Relaxed crystal structures

Co7NiSi16 (Fm-3m), relaxed in r2SCAN:
{"group": "Fm-3m", "cell": {"a": 10.639}, "sites": [["Co", "4a", 0, 0, 0], ["Co", "24d", 0, 0.25, 0.25], ["Ni", "4b", 0.5, 0.5, 0.5], ["Si", "32f", 0.1248, 0.1248, 0.1248], ["Si", "32f", 0.3737, 0.3737, 0.3737]]}

MgCoSi2 (Cmcm), relaxed in r2SCAN:
{"group": "Cmcm", "cell": {"a": 3.616, "b": 8.886, "c": 6.758}, "sites": [["Mg", "4c", 0, 0.0611, 0.25], ["Co", "4c", 0, 0.7825, 0.25], ["Si", "8f", 0, 0.3468, 0.0494]]}

MgCoSi2 (Cmcm), relaxed in r2SCAN:
{"group": "Cmcm", "cell": {"a": 3.676, "b": 17.533, "c": 3.611}, "sites": [["Mg", "4c", 0, 0.1108, 0.25], ["Co", "4c", 0, 0.3301, 0.25], ["Si", "4c", 0, 0.4592, 0.25], ["Si", "4c", 0, 0.7501, 0.25]]}

BaCoSi2 (Pmmn), relaxed in r2SCAN:
{"group": "Pmmn", "origin": 2, "cell": {"a": 3.872, "b": 6.454, "c": 6.472}, "sites": [["Ba", "2a", 0.25, 0.25, 0.1098], ["Co", "2b", 0.25, 0.75, 0.4212], ["Si", "4e", 0.25, 0.0547, 0.6127]]}

BaCoSi2 (Cmcm), relaxed in r2SCAN:
{"group": "Cmcm", "cell": {"a": 4.643, "b": 17.78, "c": 4.051}, "sites": [["Ba", "4c", 0, 0.1066, 0.25], ["Co", "4c", 0, 0.3168, 0.25], ["Si", "4c", 0, 0.4608, 0.25], ["Si", "4c", 0, 0.7482, 0.25]]}
